Relaxed structures: R3m BaTiO3(11-20) on I4mm BaSrTi2O6(100) [perovskite (110)]

2 cells of BaTiO3(11-20) on 1 of BaSrTi2O6(100), with [1-102] along [010]; the film is strained by −0.9% and −1.6% in the plane and +0.8% along its normal. The learned potential PET-MAD placed the film on the substrate, for up to three pairs of terminations. DFT then relaxed up to 6 Å on each side of the interface, with the rest of the substrate held and the rest of the film rigid, and the same atoms of each slab alone.

The strained slab of R3m BaTiO3(11-20) alone (14 Ba, 42 O and 14 Ti atoms), relaxed in r2SCAN+rVV10:
70
Lattice="5.5771 0 0 0 7.928 0 0 0 33.6" pbc="T T F"
O 1.491 1.93 7.072
O 4.183 5.894 7.076
Ba 2.843 3.901 8.122
Ba 2.846 7.874 8.123
Ti 0.29 1.923 8.339
O 0.06 3.917 8.283
Ti 5.39 5.887 8.336
O 0.057 7.876 8.282
O 4.106 1.939 9.556
O 1.589 5.902 9.559
O 1.4 1.935 9.779
O 4.295 5.901 9.783
Ti 2.892 1.859 11.073
Ba 0.048 3.887 11.103
O 2.847 3.943 11.069
Ti 2.77 5.822 11.061
Ba 0.061 7.855 11.103
O 2.854 7.908 11.069
O 1.454 1.942 12.527
O 4.259 1.938 12.474
O 1.456 5.906 12.461
O 4.266 5.904 12.54
Ti 0.032 1.851 13.892
Ba 2.846 3.888 13.931
Ti 0.032 5.815 13.892
Ba 2.846 7.852 13.931
O 0.075 3.954 13.967
O 0.075 7.918 13.967
O 1.506 1.952 15.406
O 4.274 1.954 15.399
O 1.506 5.916 15.406
O 4.274 5.918 15.399
Ti 2.82 1.851 16.742
Ti 2.82 5.815 16.742
Ba 0.057 3.888 16.781
O 2.863 3.954 16.817
Ba 0.057 7.852 16.781
O 2.863 7.918 16.817
O 1.486 1.954 18.249
O 1.486 5.918 18.249
O 4.294 1.952 18.256
O 4.294 5.916 18.256
Ti 0.032 1.851 19.592
Ba 2.846 3.888 19.631
Ti 0.032 5.815 19.592
Ba 2.846 7.852 19.631
O 0.075 3.954 19.667
O 0.075 7.918 19.667
O 1.506 1.952 21.106
O 4.274 1.954 21.099
O 1.506 5.916 21.106
O 4.274 5.918 21.099
Ti 2.787 1.867 22.499
Ba 0.063 3.897 22.465
O 2.887 3.954 22.52
Ti 2.787 5.831 22.499
Ba 0.063 7.861 22.465
O 2.887 7.918 22.52
O 4.328 1.946 23.858
O 4.328 5.91 23.858
O 1.613 1.952 23.992
O 1.613 5.916 23.992
Ti 5.455 1.934 25.261
Ti 5.455 5.898 25.261
O 0.233 3.931 25.363
O 0.233 7.895 25.363
Ba 2.869 3.917 25.468
Ba 2.869 7.881 25.468
O 4.258 1.943 26.529
O 4.258 5.907 26.529
